Relaxed structures: I4/mmm Hf3Te2(001) on F-43m TiPtGe(100)

5 cells of Hf3Te2(001) on 4 of TiPtGe(100), with [120] along [01-1]; the film is strained by +2.0% and +2.0% in the plane and −1.1% along its normal. The learned potential PET-MAD placed the film on the substrate, for up to three pairs of terminations. DFT then relaxed up to 6 Å on each side of the interface, with the rest of the substrate held and the rest of the film rigid, and the same atoms of each slab alone.

The interface (32 Ge, 30 Hf, 32 Pt, 20 Te and 32 Ti atoms), relaxed in r2SCAN+rVV10:
146
Lattice="0 8.3962 0 -8.3962 0 0 0 0 53.76" pbc="T T F"
Pt -4.204 2.089 7.026
Pt -0.006 6.287 7.026
Ge 0 0.117 8.03
Ge -0.003 4.064 8.027
Ge -4.198 4.315 8.03
Ge -4.201 8.262 8.027
Ti -6.493 2.098 8.119
Ti -1.907 2.098 8.122
Ti -6.106 6.296 8.122
Ti -2.295 6.296 8.119
Pt -6.299 4.194 9.591
Pt -2.099 4.195 9.593
Pt -6.297 8.393 9.593
Pt -2.101 8.392 9.591
Ti 0 0.006 11.035
Ti -4.198 4.204 11.035
Ti 0 4.192 11.035
Ti -4.198 8.39 11.035
Ge -6.295 2.096 11.063
Ge -2.098 2.095 11.064
Ge -6.296 6.293 11.064
Ge -2.097 6.294 11.063
Pt -4.198 2.099 12.524
Pt 0 2.099 12.524
Pt -4.198 6.297 12.524
Pt 0 6.297 12.524
Ge -4.198 0 14.009
Ge 0 0 14.009
Ti -6.297 2.099 14.009
Ti -2.099 2.099 14.009
Ge -4.198 4.198 14.009
Ge 0 4.198 14.009
Ti -6.297 6.297 14.009
Ti -2.099 6.297 14.009
Pt -6.297 0 15.493
Pt -2.099 0 15.493
Pt -6.297 4.198 15.493
Pt -2.099 4.198 15.493
Ti -4.198 0 16.977
Ti 0 0 16.977
Ge -6.297 2.099 16.977
Ge -2.099 2.099 16.977
Ti -4.198 4.198 16.977
Ti 0 4.198 16.977
Ge -6.297 6.297 16.977
Ge -2.099 6.297 16.977
Pt -4.198 2.099 18.462
Pt 0 2.099 18.462
Pt -4.198 6.297 18.462
Pt 0 6.297 18.462
Ge -4.198 0 19.946
Ge 0 0 19.946
Ti -6.297 2.099 19.946
Ti -2.099 2.099 19.946
Ge -4.198 4.198 19.946
Ge 0 4.198 19.946
Ti -6.297 6.297 19.946
Ti -2.099 6.297 19.946
Pt -6.297 0 21.43
Pt -2.099 0 21.43
Pt -6.297 4.198 21.43
Pt -2.099 4.198 21.43
Ti -4.198 0 22.914
Ti 0 0 22.914
Ge -6.297 2.099 22.914
Ge -2.099 2.099 22.914
Ti -4.198 4.198 22.914
Ti 0 4.198 22.914
Ge -6.297 6.297 22.914
Ge -2.099 6.297 22.914
Pt -4.198 2.099 24.398
Pt 0 2.099 24.398
Pt -4.198 6.297 24.398
Pt 0 6.297 24.398
Ge -4.199 0.005 25.891
Ti -6.301 2.081 25.864
Ti -2.095 2.118 25.864
Ge -8.389 4.202 25.893
Ge -4.197 4.193 25.891
Ti -6.297 6.278 25.865
Ti -2.099 6.317 25.865
Ge -0.006 8.393 25.894
Pt -2.101 0.028 27.356
Pt -6.295 4.171 27.356
Pt -2.089 4.231 27.35
Pt -6.307 8.364 27.35
Ge -6.276 2.058 28.784
Ge -2.119 2.142 28.785
Ge -6.319 6.254 28.809
Ge -2.076 6.341 28.809
Ti -4.197 0.203 28.883
Ti -4.198 3.997 28.883
Ti -0.025 4.481 28.906
Ti -8.37 8.115 28.906
Pt -8.395 2.1 30.192
Pt -4.198 6.298 30.167
Te -8.394 6.301 31.743
Te -3.275 4.425 31.802
Te -5.117 8.175 31.802
Te -1.8 1.177 31.886
Te -6.593 3.026 31.885
Hf -5.835 5.546 33.048
Hf -2.557 7.054 33.05
Hf -7.597 0.449 33.054
Hf -0.795 3.755 33.054
Hf -4.196 2.102 33.23
Hf -1.635 1.229 34.798
Hf -6.757 2.976 34.797
Hf -3.359 4.636 34.773
Hf -8.394 6.301 34.76
Hf -5.033 7.965 34.773
Hf -7.554 0.423 36.463
Hf -4.196 2.102 36.463
Hf -0.837 3.781 36.463
Hf -5.875 5.461 36.463
Hf -2.517 7.14 36.463
Te -1.68 1.261 37.76
Te -6.718 2.94 37.76
Te -3.359 4.619 37.76
Te -0.001 6.298 37.76
Te -5.038 7.978 37.76
Te -7.558 0.421 40.834
Te -4.199 2.1 40.834
Te -0.841 3.779 40.834
Te -5.878 5.458 40.834
Te -2.52 7.138 40.834
Hf -1.676 1.261 42.131
Hf -6.714 2.94 42.131
Hf -3.356 4.619 42.131
Hf -8.393 6.299 42.131
Hf -5.035 7.978 42.131
Hf -7.553 0.421 43.801
Hf -4.194 2.1 43.801
Hf -0.836 3.779 43.801
Hf -5.873 5.458 43.801
Hf -2.515 7.138 43.801
Hf -1.675 1.261 45.462
Hf -6.713 2.94 45.462
Hf -3.354 4.62 45.462
Hf -8.392 6.299 45.462
Hf -5.033 7.978 45.462
Te -7.551 0.42 46.763
Te -4.193 2.099 46.763
Te -0.834 3.778 46.763
Te -5.872 5.457 46.763
Te -2.514 7.137 46.763

The strained slab of I4/mmm Hf3Te2(001) alone (30 Hf and 20 Te atoms), relaxed in r2SCAN+rVV10:
50
Lattice="0 8.3962 0 -8.3962 0 0 0 0 28" pbc="T T F"
Te -1.676 1.266 6.496
Te -6.714 2.945 6.496
Te -3.355 4.624 6.496
Te -8.393 6.303 6.496
Te -5.034 7.982 6.496
Hf -7.553 0.425 7.799
Hf -4.195 2.105 7.799
Hf -0.836 3.784 7.799
Hf -5.874 5.463 7.799
Hf -2.516 7.142 7.799
Hf -1.676 1.265 9.475
Hf -6.714 2.944 9.475
Hf -3.356 4.623 9.475
Hf -8.393 6.302 9.475
Hf -5.035 7.982 9.475
Hf -7.554 0.426 11.166
Hf -4.195 2.105 11.166
Hf -0.837 3.784 11.166
Hf -5.874 5.464 11.166
Hf -2.516 7.143 11.166
Te -1.679 1.264 12.463
Te -6.717 2.943 12.463
Te -3.358 4.622 12.463
Te 0 6.301 12.463
Te -5.038 7.981 12.463
Te -7.557 0.423 15.537
Te -4.199 2.103 15.537
Te -0.84 3.782 15.537
Te -5.878 5.461 15.537
Te -2.519 7.14 15.537
Hf -1.676 1.264 16.834
Hf -6.713 2.943 16.834
Hf -3.355 4.622 16.834
Hf -8.393 6.301 16.834
Hf -5.034 7.981 16.834
Hf -7.552 0.423 18.505
Hf -4.194 2.103 18.505
Hf -0.835 3.782 18.505
Hf -5.873 5.461 18.505
Hf -2.514 7.14 18.505
Hf -1.674 1.264 20.165
Hf -6.712 2.943 20.165
Hf -3.353 4.622 20.165
Hf -8.391 6.301 20.165
Hf -5.033 7.981 20.165
Te -7.551 0.422 21.466
Te -4.192 2.102 21.466
Te -0.834 3.781 21.466
Te -5.872 5.46 21.466
Te -2.513 7.139 21.466
